Relaxed structures: amorphous SiO2/HfO2 with an oxide layer of 75% Ba and 25% P

Each slab has the added oxide between SiO2 below and HfO2 above. Learned potentials melted, quenched and relaxed it. DFT then relaxed only its middle, for up to 12 steps.

A slab (Ba6Hf24O107P2Si24), relaxed in r2SCAN:
163
Lattice="10.5 0 0 0 10.5 0 0 0 30" pbc="T T F"
O 6.974 1.133 5.307
O 1.548 0.157 5.531
O 4.211 0.313 5.488
O 9.504 0.503 5.497
O 8.792 3.213 5.497
Si 8.408 1.641 5.896
O 10.424 8.464 6.025
O 9.564 5.928 6.145
Si 5.689 0.572 6.158
Si 2.854 0.858 6.203
Si 0.152 10.073 6.191
O 3.076 2.492 6.278
Si 8.686 4.574 6.442
O 7.142 5.053 6.424
O 6.045 9.573 6.652
Si 9.586 7.378 6.922
O 4.683 4.481 7.041
O 8.088 7.968 7.021
O 5.433 1.809 7.194
Si 4.251 2.934 7.34
O 8.391 1.663 7.53
Si 5.97 5.375 7.487
O 5.741 6.997 7.567
Si 6.633 8.383 7.565
O 2.651 0.529 7.814
O 0.215 10.229 7.826
O 0.504 2.255 7.869
O 9.149 4.119 7.936
Si 9.465 2.589 8.332
Si 1.196 0.878 8.447
O 10.138 7.206 8.456
O 3.826 2.789 8.88
O 6.43 4.784 8.923
O 6.766 9.087 9.007
O 4.203 8.398 9.449
O 9.258 2.403 9.895
O 1.689 7.515 9.876
Si 0.152 7.044 9.993
Si 5.521 9.136 10.035
O 5.271 0.214 10.142
O 0.991 1.052 10.085
O 6.558 2.601 10.384
Si 3.746 3.32 10.423
Si 6.357 4.205 10.38
Si 2.999 8.145 10.547
O 2.313 3.959 10.608
O 0.194 5.534 10.638
O 4.827 4.479 10.836
Si 10.332 1.852 10.956
O 9.722 7.956 11.023
Si 5.681 1.424 11.078
O 7.439 4.957 11.316
O 2.74 9.49 11.317
O 4.231 2.115 11.458
O 5.898 8.412 11.465
Si 1.126 4.527 11.561
O 3.668 7.002 11.573
O 0.302 3.115 11.847
O 9.487 0.876 11.934
O 6.653 0.814 12.226
Si 4.934 7.509 12.441
Si 9.387 8.167 12.615
Si 8.154 0.594 12.816
Si 7.364 5.561 12.798
O 1.591 5.134 12.951
O 5.881 6.227 13.023
O 8.45 6.779 13.047
O 8.33 9.448 13.023
O 0.142 8.295 13.562
Ba 2.36 9.759 13.588
O 4.471 8.194 13.8
O 7.615 4.365 13.881
O 8.13 1.613 14.093
Ba 3.679 5.239 14.748
Ba 10.298 5.322 14.766
Si 7.69 2.991 14.938
O 1.456 1.296 15.034
Ba 6.824 8.219 15.072
O 6.24 2.859 15.651
O 1.618 3.775 15.745
O 8.883 3.345 15.928
P 1.95 2.321 16.047
O 3.499 2.22 16.14
O 9.433 7.514 16.068
Ba 10.422 9.976 16.406
O 4.966 7.033 16.503
O 5.018 9.908 16.486
O 7.952 10.025 16.558
O 1.96 7.733 16.833
O 4.435 4.723 17.244
Hf 3.796 8.473 17.238
Hf 5.034 2.888 17.346
O 1.253 1.9 17.404
P 9.231 6.979 17.477
O 7.757 6.63 17.598
O 10.188 5.768 17.724
Hf 6.523 10.155 17.758
Hf 5.63 6.056 18.24
Ba 9.401 3.215 18.39
O 6.176 1.518 18.456
O 6.607 4.126 18.488
O 9.896 8.014 18.5
O 5.863 8.35 18.548
O 3.006 10 18.576
Hf 1.474 6.779 18.683
O 3.497 2.487 18.862
O 3.441 7.401 18.945
O 10.432 0.296 19.068
Hf 1.862 1.099 19.292
O 1.87 5.021 19.356
O 7.531 10.118 19.71
O 4.702 5.117 19.971
O 6.944 6.277 20.021
Hf 3.154 3.829 20.297
Hf 6.44 1.175 20.447
Hf 6.722 8.3 20.421
Hf 3.386 9.066 20.41
Hf 10.304 9.248 20.372
Hf 6.523 4.376 20.508
O 1.277 7.791 20.475
O 4.948 10.347 20.561
O 7.897 2.665 20.696
O 1.641 2.493 20.785
O 1.676 10.232 20.799
O 5.12 2.74 20.956
O 8.66 8.1 20.984
O 4.886 7.784 21.051
O 3.205 3.908 22.565
O 6.716 3.906 22.568
O 10.213 3.908 22.568
O 3.208 9.155 22.56
O 6.717 9.155 22.562
O 10.211 9.156 22.561
O 3.207 1.379 22.76
O 6.713 1.378 22.758
O 10.209 1.379 22.763
O 3.211 6.628 22.761
O 6.709 6.626 22.757
O 10.208 6.627 22.761
Hf 4.96 2.492 23.044
Hf 8.461 2.496 23.05
Hf 1.459 7.742 23.043
Hf 4.961 7.742 23.045
Hf 8.46 7.744 23.043
Hf 1.458 2.494 23.052
Hf 3.208 10.403 24.147
Hf 6.712 10.407 24.147
Hf 10.209 10.404 24.148
Hf 3.208 5.156 24.152
Hf 6.709 5.158 24.151
Hf 10.209 5.157 24.154
O 1.461 3.86 24.528
O 4.956 3.861 24.516
O 8.464 3.861 24.527
O 1.462 9.107 24.517
O 4.961 9.11 24.516
O 8.463 9.11 24.518
O 1.458 1.05 24.578
O 4.96 1.051 24.57
O 8.459 1.053 24.577
O 1.458 6.303 24.575
O 4.961 6.304 24.578
O 8.456 6.305 24.575

A slab (Ba6Hf24O107P2Si24), relaxed in r2SCAN:
163
Lattice="10.5 0 0 0 10.5 0 0 0 30" pbc="T T F"
O 3.003 5.303 5.266
O 2.218 7.992 5.299
O 0.328 6.162 5.499
O 0.389 10.054 5.536
O 3.007 0.001 5.829
O 3.948 2.685 5.82
Si 1.937 6.441 5.804
O 8.006 0.011 5.957
O 5.602 4.932 6.046
O 9.13 8.247 6.025
Si 4.059 4.326 6.112
Si 1.809 9.397 6.061
O 8.254 5.712 6.264
Si 9.46 9.825 6.32
Si 9.542 6.713 6.377
Si 3.913 1.186 6.538
O 5.473 0.71 6.694
Si 6.841 5.403 7.043
Si 6.946 0.243 7.2
O 2.064 6.485 7.429
O 3.537 4.511 7.593
O 1.465 8.93 7.624
O 9.767 10.467 7.81
O 6.519 6.773 7.867
O 10.076 6.903 7.904
O 3.166 1.264 7.984
O 7.048 4.171 8.099
O 6.835 9.361 8.07
O 7.665 1.368 8.152
Si 1.074 7.456 8.264
Si 9.141 1.09 8.826
Si 6.793 7.977 8.926
O 10.055 2.446 9.062
Si 3.536 4.284 9.202
Si 3.026 0.581 9.455
O 2.224 3.307 9.478
O 3.582 9.553 9.466
O 5.028 3.839 9.677
Si 6.652 4.061 9.708
Si 0.659 3.255 9.917
O 1.038 7.358 9.869
O 8.048 7.742 9.893
O 1.506 0.409 10.015
O 0.179 4.781 10.039
O 5.539 8.004 9.953
O 3.237 5.587 10.119
O 9.383 0.412 10.261
O 3.942 1.404 10.488
O 7.181 5.384 10.485
O 7.321 2.834 10.579
Si 4.366 8.819 10.672
Si 0.401 6.18 10.805
Si 0.29 0.758 11.013
Si 7.897 6.698 11.175
O 0.543 2.389 11.323
O 9.516 6.512 11.545
O 3.503 7.747 11.541
Si 3.133 6.143 11.658
O 4.839 9.893 11.816
Si 4.39 1.006 12.02
O 1.492 6.037 12.009
Si 7.229 2.271 12.126
O 0.11 0.018 12.425
O 8.094 0.928 12.41
O 5.7 1.879 12.405
O 7.212 7.183 12.497
O 3.897 5.499 12.864
O 3.268 1.287 13.068
O 7.769 3.357 13.219
Si 9.334 0.478 13.379
Ba 1.814 3.093 13.732
Ba 5.188 7.659 13.851
O 9.816 1.888 14.079
Ba 10.332 7.684 14.072
O 8.976 9.817 14.387
O 1.73 9.552 14.516
Si 8.65 2.971 14.58
O 9.496 4.277 15.024
O 7.731 2.192 15.64
O 3.087 7.812 15.645
P 2.457 9.256 15.776
O 1.743 1.87 16.123
O 1.003 6.19 16.212
O 8.619 7.009 16.202
O 3.705 10.091 16.181
O 2.854 4.088 16.308
O 4.946 5.82 16.289
Ba 5.485 2.876 16.526
Hf 9.665 5.378 16.742
O 6.141 8.498 16.706
Ba 8.449 10.261 16.825
Hf 2.935 6.178 16.861
Hf 6.726 6.508 16.939
P 1.917 3.043 17.01
O 1.465 9.235 16.991
O 7.676 4.719 17.198
O 0.574 3.763 17.378
Hf 4.819 9.439 17.844
O 6.108 0.589 18.032
O 2.498 2.793 18.423
O 3.583 7.83 18.449
O 10.296 0.455 18.727
O 2.568 5.492 18.762
O 10.03 5.866 18.787
O 6.507 6.506 18.85
O 3.22 0.204 18.861
Hf 1.429 9.861 18.938
Hf 0.908 4.309 19.438
O 9.612 3.292 19.64
O 5.079 2.454 19.709
O 5.804 9.189 19.731
Ba 7.167 4.108 19.757
O 1.21 8.175 19.973
O 8.503 8.408 20.002
Hf 6.209 0.733 20.056
Hf 2.97 6.866 20.185
Hf 3.175 1.761 20.27
Hf 10.096 1.58 20.409
Hf 9.911 7.114 20.375
Hf 6.702 7.547 20.47
O 8.151 0.913 20.744
O 1.437 2.903 20.693
O 1.373 0.434 20.814
O 1.215 5.781 20.896
O 4.77 6.288 20.857
O 8.226 6.024 20.971
O 4.537 0.438 21.053
O 2.998 7.129 22.538
O 6.501 7.133 22.537
O 10.004 7.129 22.536
O 2.997 1.881 22.555
O 6.494 1.882 22.551
O 9.995 1.883 22.552
O 3.001 4.6 22.738
O 6.499 4.603 22.73
O 9.999 4.602 22.736
O 2.999 9.854 22.742
O 6.498 9.856 22.746
O 10.001 9.856 22.74
Hf 1.249 0.47 23.034
Hf 4.748 0.471 23.038
Hf 8.25 0.471 23.035
Hf 1.251 5.717 23.018
Hf 4.75 5.718 23.017
Hf 8.25 5.72 23.016
Hf 3 3.135 24.136
Hf 6.499 3.138 24.131
Hf 9.998 3.136 24.134
Hf 2.999 8.378 24.126
Hf 6.5 8.38 24.128
Hf 10.001 8.379 24.124
O 1.245 1.836 24.509
O 4.75 1.839 24.512
O 8.247 1.841 24.507
O 1.249 7.081 24.494
O 4.753 7.086 24.489
O 8.252 7.087 24.489
O 1.249 4.279 24.552
O 4.751 4.284 24.552
O 8.246 4.285 24.55
O 1.249 9.523 24.556
O 4.746 9.527 24.561
O 8.252 9.527 24.556

A slab (Ba6Hf24O107P2Si24), relaxed in r2SCAN:
163
Lattice="10.5 0 0 0 10.5 0 0 0 30" pbc="T T F"
O 7.656 1.917 5.526
O 2.867 2.865 5.491
O 5.545 3.432 5.457
O 0.218 3.483 5.452
O 0.972 0.906 5.589
O 0.403 8.743 5.646
O 8.999 10.304 5.646
O 10.279 6.094 5.763
O 8.203 4.44 5.862
Si 1.363 2.436 5.979
Si 7.058 3.302 6.074
Si 9.795 4.607 6.213
O 2.228 7.192 6.176
Si 0.024 10.211 6.167
Si 4.264 2.882 6.337
Si 7.805 0.562 6.391
Si 0.621 7.326 6.386
O 6.435 10.212 6.387
O 4.045 9.175 6.636
O 4.459 1.349 6.865
Si 3.308 7.849 7.184
Si 5.028 10.358 7.169
O 4.31 6.599 7.474
O 1.403 2.57 7.601
O 6.815 3.069 7.645
O 4.238 3.925 7.594
O 10.083 4.404 7.824
O 0.079 10.281 7.805
O 8.265 0.832 7.936
O 2.075 5.135 8.006
O 0.199 7.421 7.971
Si 3.682 5.298 8.228
Si 1.043 3.939 8.401
O 2.537 8.238 8.573
O 5.268 10.115 8.748
Si 9.358 0.05 8.857
Si 7.121 3.792 9.102
O 7.218 5.461 9.216
Si 1.156 7.711 9.264
O 8.184 9.43 9.322
O 8.449 3.114 9.708
Si 6.68 10.083 9.737
O 3.572 5.228 9.872
O 1.273 3.756 9.989
O 9.759 0.943 10.126
O 1.163 6.347 10.157
O 7.079 1.023 10.405
O 6.042 3.83 10.393
O 0.865 8.819 10.405
Si 2.081 5.101 10.558
Si 8.469 1.854 10.745
Si 6.536 5.388 10.751
O 6.158 9.155 10.944
O 5.397 6.473 11.13
O 3.029 7.704 11.597
Si 1.834 8.88 11.775
O 7.606 5.481 11.961
O 2.424 10.304 12.038
O 2.112 4.737 12.12
Ba 1.116 1.865 12.181
O 8.893 2.199 12.211
Si 4.376 7.086 12.225
Si 6.471 8.952 12.5
O 7.75 8.037 12.771
O 0.925 8.412 13.033
O 5.152 8.213 13.103
O 9.713 6.371 13.193
Si 8.094 6.492 13.192
O 6.568 10.385 13.231
O 4.01 5.967 13.353
Si 2.572 5.247 13.612
Si 0.284 7.293 14.04
O 1.524 6.226 14.28
O 0.554 3.059 14.521
Ba 8.511 3.453 14.457
O 2.899 3.919 14.469
P 6.868 0.549 14.618
O 6.241 1.957 14.593
O 7.479 5.987 14.568
O 8.342 0.585 14.885
O 2.399 1.526 15.132
P 1.886 2.942 15.288
O 10.218 7.961 15.34
Ba 3.584 9.112 15.367
O 6.04 10.363 15.741
Ba 5.401 5.363 16.182
Ba 0.118 0.168 16.35
O 3.518 6.916 16.535
O 1.765 3.508 16.688
Hf 5.749 1.847 16.768
O 4.381 3.175 16.768
O 7.237 3.187 16.787
O 2.115 9.553 17.16
Ba 8.773 6.949 17.357
O 9.45 4.681 18.306
O 4.268 1.315 18.395
O 6.804 1.256 18.404
O 1.696 1.453 18.39
Hf 2.978 3.06 18.396
Hf 3.082 6.916 18.428
O 4.362 8.759 18.426
O 9.754 9.127 18.353
O 9.344 1.553 18.512
O 3.884 5.012 18.604
O 6.759 5.194 18.641
Hf 8.047 3.346 18.712
O 1.282 6.077 18.682
O 7.129 8.521 18.776
Hf 2.794 10.194 18.881
Hf 8.139 10.271 19.052
O 2.116 8.308 19.606
O 1.447 3.477 19.816
Hf 0.121 5.056 19.892
Hf 0.323 1.71 19.958
Hf 5.37 4.877 19.995
Hf 5.545 8.678 20.001
Hf 5.517 1.474 20.102
Hf 0.245 8.672 20.081
O 6.664 3.181 20.193
O 1.338 10.477 20.317
O 4.142 3.151 20.372
O 4.598 6.821 20.357
O 9.408 3.308 20.503
O 9.713 6.875 20.466
O 4.206 10.306 20.539
O 6.733 10.364 20.508
O 9.399 10.32 20.588
O 0.148 1.572 22.171
O 5.397 1.571 22.169
O 0.15 5.072 22.172
O 5.399 5.073 22.171
O 0.149 8.571 22.17
O 5.399 8.571 22.171
O 2.87 1.57 22.365
O 8.121 1.569 22.364
O 2.87 5.068 22.366
O 8.121 5.068 22.366
O 2.871 8.567 22.366
O 8.12 8.569 22.366
Hf 3.984 3.318 22.654
Hf 9.236 3.318 22.654
Hf 3.985 6.818 22.655
Hf 9.235 6.82 22.654
Hf 3.984 10.319 22.653
Hf 9.234 10.319 22.653
Hf 1.398 1.567 23.754
Hf 6.648 1.567 23.754
Hf 1.399 5.067 23.757
Hf 6.649 5.067 23.756
Hf 1.399 8.566 23.756
Hf 6.649 8.567 23.754
O 0.102 3.321 24.128
O 5.353 3.321 24.126
O 0.102 6.822 24.13
O 5.352 6.821 24.13
O 0.103 10.321 24.128
O 5.352 10.322 24.127
O 2.545 3.317 24.18
O 7.794 3.317 24.179
O 2.543 6.815 24.179
O 7.793 6.816 24.178
O 2.544 10.317 24.177
O 7.794 10.317 24.177

A slab (Ba6Hf24O107P2Si24), relaxed in r2SCAN:
163
Lattice="10.5 0 0 0 10.5 0 0 0 30" pbc="T T F"
O 1.528 5.65 5.35
O 10.086 7.745 5.45
O 7.409 8.107 5.538
O 4.692 8.739 5.491
O 2.846 0.21 5.599
O 0.362 1.265 5.625
O 2.357 2.89 5.552
O 3.949 4.829 5.975
Si 0.961 7.053 6.032
O 2.122 8.178 5.97
O 8.904 10.155 6.019
Si 1.901 1.433 6.114
Si 2.369 4.428 6.105
Si 8.849 8.543 6.171
Si 3.306 9.261 6.198
O 8.444 2.309 6.251
O 6.804 4.389 6.264
Si 5.981 8.136 6.301
Si 9.491 1.085 6.471
Si 5.364 5.053 6.745
O 5.612 6.641 6.785
Si 8.04 3.655 7.074
O 9.398 4.539 7.326
O 0.579 6.617 7.549
O 1.598 4.3 7.561
O 6.166 9.104 7.609
O 1.927 1.31 7.746
O 8.875 8.168 7.745
O 3.611 9.394 7.797
O 9.86 1.13 8.058
Si 0.256 5.11 8.064
O 5.057 4.369 8.176
O 7.438 3.297 8.552
Si 4.966 9.235 8.688
Si 0.757 1.27 8.863
Si 6.267 4.165 9.272
O 7.027 5.624 9.26
Si 9.152 8.56 9.287
O 0.271 8.411 9.399
O 0.693 2.696 9.626
O 10.469 4.999 9.621
O 5.248 0.001 9.696
O 4.941 7.933 9.71
O 8.669 10.042 9.782
O 1.189 0.232 10.025
O 2.199 6.62 10.219
O 8.609 7.435 10.298
Ba 2.875 4.128 10.392
Si 1.325 7.847 10.431
O 5.579 3.666 10.596
Si 7.801 6.06 10.609
O 9.026 2.322 10.74
Si 10.095 3.684 10.677
Si 8.723 0.735 10.941
O 8.637 4.817 11.233
Si 5.733 0.06 11.267
Si 5.383 7.642 11.284
O 7.183 0.79 11.5
O 6.536 6.527 11.547
Si 0.976 10.43 11.624
O 1.325 8.802 11.713
O 5.998 9.057 11.791
O 0.593 3.87 11.909
O 9.901 0.188 11.957
O 4.64 0.789 12.197
O 4.103 7.255 12.189
O 2.03 0.685 12.542
Ba 6.946 3.385 12.829
Si 3.465 0.452 13.368
O 3.515 9.349 13.676
Si 3.866 7.765 13.755
Ba 0.78 4.929 14.257
O 6.31 5.025 14.47
O 2.822 6.835 14.53
O 5.332 7.652 14.478
O 3.672 1.383 14.606
O 8.361 2.59 14.815
Si 5.913 6.32 15.299
O 9.62 0.58 15.63
Ba 7.345 9.759 15.718
P 9.39 2.046 15.812
O 0.213 2.866 15.829
O 7.174 7.016 16.066
O 9.85 5.541 16.204
O 4.774 5.849 16.362
O 1.705 8.345 16.494
O 9.631 8.522 16.532
O 1.884 4.901 16.791
Hf 2.938 6.54 16.751
Ba 6.164 3.237 16.851
O 5.893 0.606 17.089
Ba 2.69 1.037 17.096
O 8.781 2.39 17.241
Hf 8.68 6.75 17.318
P 0.452 8.604 17.315
Hf 0.087 4.249 17.631
O 0.586 9.938 18.074
O 8.63 5 18.327
O 0.263 7.378 18.271
O 3.561 7.074 18.482
O 4.517 2.244 18.707
O 0.417 2.345 18.732
O 7.753 7.51 18.92
O 3.797 9.844 18.886
Hf 5.494 0.343 19.068
O 7.667 0.03 19.246
Hf 8.689 1.881 19.312
O 7.071 3.024 19.33
O 0.722 4.969 19.369
Hf 3.802 8.138 20.109
Hf 7.91 4.766 20.248
Hf 0.701 10.279 20.165
Hf 0.655 6.965 20.313
O 1.899 8.749 20.34
O 5.736 8.907 20.316
O 2.905 3.711 20.449
Hf 7.782 8.791 20.364
O 9.82 8.765 20.436
Hf 1.056 3.155 20.497
Hf 4.787 3.166 20.487
O 9.333 3.414 20.539
O 2.015 1.161 20.749
O 5.924 4.953 20.697
O 9.616 0.879 20.802
O 5.674 1.299 20.849
O 9.315 6.174 20.86
O 2.486 6.443 20.874
O 0.656 2.369 22.422
O 4.157 2.367 22.424
O 7.659 2.37 22.424
O 0.659 7.617 22.422
O 4.157 7.617 22.419
O 7.657 7.619 22.421
O 0.661 5.091 22.618
O 4.159 5.09 22.619
O 7.659 5.092 22.617
O 0.663 10.342 22.62
O 4.16 10.341 22.619
O 7.659 10.343 22.618
Hf 2.412 0.956 22.909
Hf 5.91 0.956 22.908
Hf 9.411 0.956 22.907
Hf 2.41 6.205 22.906
Hf 5.909 6.206 22.905
Hf 9.41 6.206 22.904
Hf 0.66 3.619 24.007
Hf 4.16 3.62 24.008
Hf 7.66 3.62 24.007
Hf 0.661 8.869 24.006
Hf 4.159 8.868 24.006
Hf 7.658 8.87 24.006
O 2.408 2.328 24.379
O 5.909 2.327 24.379
O 9.41 2.324 24.379
O 2.41 4.769 24.436
O 5.91 4.768 24.433
O 9.41 4.765 24.429
O 2.412 7.577 24.376
O 5.908 7.576 24.376
O 9.408 7.574 24.376
O 2.41 10.018 24.438
O 5.909 10.017 24.434
O 9.41 10.014 24.43

A slab (Ba6Hf24O107P2Si24), relaxed in r2SCAN:
163
Lattice="10.5 0 0 0 10.5 0 0 0 30" pbc="T T F"
O 2.196 9.582 5.296
O 3.457 1.497 5.435
O 4.907 9.695 5.455
O 2.229 6.995 5.581
O 3.56 4.339 5.678
O 10.252 8.343 5.811
Si 3.481 10.419 5.866
Si 1.383 8.343 6.015
O 7.583 8.795 6.066
Si 2.72 5.62 6.345
Si 3.714 2.834 6.365
Si 6.082 9.27 6.531
O 10.402 2.577 6.576
O 9.355 0.16 6.651
O 1.267 4.969 6.666
Si 9.071 9.065 6.722
O 5.261 2.635 6.886
O 6.335 0.138 7.346
Si 0.986 3.529 7.34
Si 9.438 1.567 7.432
O 5.471 8.047 7.395
O 2.467 2.821 7.462
O 3.37 10.364 7.507
O 7.912 2.169 7.585
O 3.667 6.087 7.591
O 1.453 8.596 7.621
Si 6.341 1.71 7.702
O 9.073 8.654 8.311
Si 4.519 7.212 8.404
Si 2.511 9.425 8.525
O 0.241 3.894 8.713
O 10.253 1.353 8.826
O 9.43 6.233 9.052
O 3.45 8.221 9.115
O 5.88 1.943 9.249
O 5.465 6.501 9.502
Si 9.106 7.685 9.615
Si 10.493 5.16 9.703
O 1.774 10.278 9.655
Si 0.529 0.731 10.072
O 1.219 5.986 10.365
O 7.632 7.784 10.356
Si 5.348 2.724 10.623
O 10.251 7.927 10.71
Si 6.267 6.992 10.812
O 4.313 3.849 10.889
O 9.737 4.384 10.922
O 1.103 1.915 10.997
O 9.974 10.418 10.996
O 6.881 3.171 11.219
O 4.858 1.315 11.426
Ba 7.348 0.286 11.638
Si 0.999 7.188 11.64
O 5.336 8.117 11.559
O 2.713 7.341 11.831
O 6.64 5.796 11.851
Si 7.031 4.286 12.407
Si 3.924 8.235 12.431
Si 10.048 4.613 12.477
Si 10.261 9.764 12.537
Si 1.148 1.93 12.615
O 0.331 6.022 12.736
O 0.868 8.601 12.666
O 3.698 9.836 12.665
Si 4.048 0.928 12.787
O 2.72 1.863 13.01
O 0.502 3.38 13.08
O 8.532 4.52 13.103
O 8.846 9.396 13.123
O 0.366 0.663 13.241
O 7.615 1.762 13.646
O 5.985 3.815 13.57
Ba 3.367 4.589 13.687
O 4.421 7.48 13.805
O 5.028 1.307 13.997
Si 6.302 2.315 14.351
Ba 7.632 7.555 14.611
P 4.117 7.564 15.405
Ba 9.483 2.521 15.615
O 2.743 8.1 15.573
O 4.224 6.076 15.792
O 6.366 2.635 15.895
O 2.293 3.666 15.892
O 5.299 8.409 15.924
O 1.388 1.338 15.966
O 6.946 5.666 16.081
Ba 0.512 9.31 16.179
O 9.346 7.178 16.311
O 9.008 0.331 16.693
P 2.289 2.335 16.691
O 3.7 1.781 16.887
O 9.848 4.419 17.186
Hf 8.491 5.764 17.39
O 6.202 0.327 17.502
Hf 5.506 5.666 17.609
Ba 1.612 5.741 17.686
Hf 5.63 2.307 17.783
Hf 5.735 8.977 18.01
O 1.569 2.627 18.108
O 4.348 4.058 18.064
O 4.284 7.329 18.131
O 6.924 4.249 18.177
O 6.899 7.182 18.178
O 0.886 8.32 18.434
Hf 8.321 0.405 18.464
O 7.483 2.094 18.955
O 7.489 9.26 19.131
O 4.432 9.546 19.384
O 10.102 0.453 19.46
O 4.558 1.861 19.508
O 8.543 5.728 19.594
Hf 0.799 2.132 19.938
O 5.452 5.674 19.859
O 2.886 5.627 19.972
Hf 7.747 3.857 20.064
Hf 4.158 4.04 20.148
Hf 4.05 7.242 20.129
Hf 0.682 9.193 20.101
O 1.952 0.434 20.203
Hf 7.695 7.485 20.158
Hf 3.848 0.427 20.595
O 9.566 3.023 20.609
O 9.468 8.257 20.733
O 2.449 2.953 20.785
O 5.883 8.008 20.823
O 2.445 8.349 20.8
O 5.996 3.324 20.854
O 0.69 4.434 22.401
O 4.189 4.433 22.402
O 7.691 4.435 22.401
O 0.689 9.682 22.383
O 4.186 9.681 22.383
O 7.688 9.682 22.385
O 0.691 1.911 22.592
O 4.194 1.909 22.591
O 7.693 1.911 22.593
O 0.69 7.156 22.584
O 4.191 7.157 22.586
O 7.69 7.156 22.585
Hf 2.442 3.025 22.887
Hf 5.942 3.025 22.888
Hf 9.441 3.027 22.887
Hf 2.44 8.274 22.868
Hf 5.941 8.273 22.867
Hf 9.441 8.272 22.868
Hf 0.691 0.436 23.971
Hf 4.192 0.435 23.971
Hf 7.692 0.436 23.972
Hf 0.69 5.692 23.98
Hf 4.19 5.693 23.981
Hf 7.69 5.693 23.982
O 2.442 9.648 24.336
O 5.939 9.647 24.334
O 9.443 9.646 24.335
O 2.442 1.586 24.407
O 5.943 1.585 24.41
O 9.442 1.585 24.409
O 2.438 4.401 24.356
O 5.94 4.401 24.356
O 9.439 4.401 24.357
O 2.439 6.842 24.401
O 5.94 6.843 24.403
O 9.44 6.842 24.403

A slab (Ba6Hf24O107P2Si24), relaxed in r2SCAN:
163
Lattice="10.5 0 0 0 10.5 0 0 0 30" pbc="T T F"
O 2.8 1.732 5.229
O 3.78 4.45 5.322
O 2.109 9.531 5.461
O 5.702 6.305 5.577
O 2.849 6.98 5.654
Si 3.501 2.99 6.011
Si 4.111 5.93 5.973
O 8.087 7.658 6.047
Si 2.239 0.499 6.159
Si 1.842 8.138 6.303
O 8.111 5.045 6.45
Si 7.133 6.383 6.449
O 0.204 7.961 6.359
O 4.866 2.257 6.501
O 0.777 1.049 6.586
O 9.102 10.183 6.564
Si 9.228 8.556 6.817
O 8.94 2.442 6.874
Si 9.775 1.052 7.173
O 2.535 3.349 7.276
O 3.264 0.193 7.441
Si 8.142 3.76 7.475
O 4.159 5.885 7.596
O 6.579 3.515 7.753
O 2.259 8.384 7.872
Si 5.511 2.351 7.975
O 6.653 6.576 7.991
O 4.837 8.443 8.005
Si 3.508 9.333 8.335
Si 5.133 6.892 8.44
O 8.918 8.432 8.407
O 6.283 1.079 8.621
O 9.939 0.973 8.793
Si 2.794 3.078 8.845
O 4.367 2.756 9.044
O 8.663 4.085 8.986
O 1.779 2.021 9.437
O 2.675 4.579 9.615
O 3.585 9.902 9.818
O 4.705 6.314 9.908
Si 0.347 1.554 10.026
Si 8.46 8.357 9.969
Si 6.904 0.732 10.084
O 7.7 9.825 10.218
Si 8.615 3.388 10.433
O 7.426 7.161 10.408
O 7.691 2.049 10.55
Si 3.35 5.688 10.647
O 10.103 2.82 10.706
O 9.726 8.131 10.968
O 0.657 0.403 11.107
O 5.637 0.705 11.115
O 2.811 7.148 11.23
Si 4.247 10.398 11.207
O 7.932 4.521 11.316
Si 7.322 6.024 11.639
O 3.168 0.856 11.948
O 0.434 5.892 11.949
O 4.564 9.035 12.009
O 3.058 4.881 12.074
O 5.923 5.802 12.312
Si 9.972 7.191 12.326
Si 1.689 0.213 12.356
Si 3.258 8.139 12.432
O 2.003 9.149 12.575
O 8.447 6.59 12.685
Si 1.526 4.976 12.811
O 1.127 3.399 12.919
Ba 5.53 3.438 13.098
O 1.1 0.92 13.65
O 10.188 8 13.664
O 7.978 2.937 13.776
O 3.734 7.544 13.879
Ba 7.756 9.058 14.037
Si 1.146 2.437 14.253
O 1.543 5.589 14.263
P 8.646 2.326 14.974
O 10.189 2.69 15
O 4.357 9.803 14.987
O 8.456 0.816 15.108
P 4.2 8.328 15.212
O 2.346 2.699 15.251
Ba 9.783 6.004 15.495
O 5.362 3.676 15.648
O 5.555 7.686 15.592
Ba 3.214 5.127 16.011
O 3.142 7.911 16.228
O 8.193 2.998 16.3
O 8.184 8.141 16.305
O 1.336 10.213 16.532
Ba 3.51 0.989 16.958
Hf 6.534 3.885 17.148
O 7.889 5.539 17.352
O 1.056 6.385 17.438
Hf 6.761 7.41 17.371
Hf 1.511 8.633 17.477
O 5.248 5.797 17.647
Ba 8.545 0.253 17.749
O 6.241 2.213 18.192
O 6.363 9.117 18.409
O 10.317 8.949 18.604
O 2.911 9.266 18.705
O 10.04 4.046 18.881
O 2.933 4.102 18.852
Hf 1.19 5.344 19.15
O 6.525 4.446 19.331
Hf 8.457 5.365 19.373
O 7.626 7.17 19.444
Hf 4.516 5.483 19.495
O 2.681 6.578 19.785
O 10.166 6.452 20.017
O 8.273 1.798 20.095
O 4.519 1.732 20.163
O 1.192 1.764 20.15
Hf 6.335 2.614 20.218
O 5.026 7.184 20.337
Hf 10.02 8.393 20.447
Hf 6.472 8.629 20.367
Hf 2.884 2.766 20.532
Hf 9.991 2.772 20.533
Hf 3.194 8.443 20.467
O 8.309 9.391 20.927
O 1.259 4.222 20.994
O 4.655 4.156 20.995
O 8.462 4.268 21.033
O 1.301 9.133 20.998
O 4.79 9.593 21.003
O 3.032 2.964 22.626
O 6.532 2.962 22.628
O 10.031 2.965 22.629
O 3.032 8.212 22.627
O 6.531 8.213 22.627
O 10.03 8.214 22.626
O 3.032 0.239 22.822
O 6.532 0.24 22.824
O 10.032 0.241 22.823
O 3.032 5.49 22.824
O 6.533 5.489 22.823
O 10.033 5.492 22.82
Hf 1.281 4.378 23.111
Hf 4.782 4.378 23.111
Hf 8.283 4.377 23.111
Hf 1.281 9.628 23.108
Hf 4.782 9.627 23.111
Hf 8.281 9.629 23.111
Hf 3.032 1.713 24.21
Hf 6.532 1.715 24.212
Hf 10.032 1.714 24.212
Hf 3.032 6.964 24.211
Hf 6.534 6.962 24.211
Hf 10.032 6.963 24.209
O 1.281 0.567 24.634
O 4.782 0.567 24.635
O 8.282 0.569 24.636
O 1.285 3.008 24.584
O 4.778 3.008 24.584
O 8.279 3.01 24.586
O 1.281 5.817 24.636
O 4.783 5.817 24.636
O 8.284 5.817 24.636
O 1.28 8.258 24.582
O 4.781 8.258 24.584
O 8.281 8.258 24.584
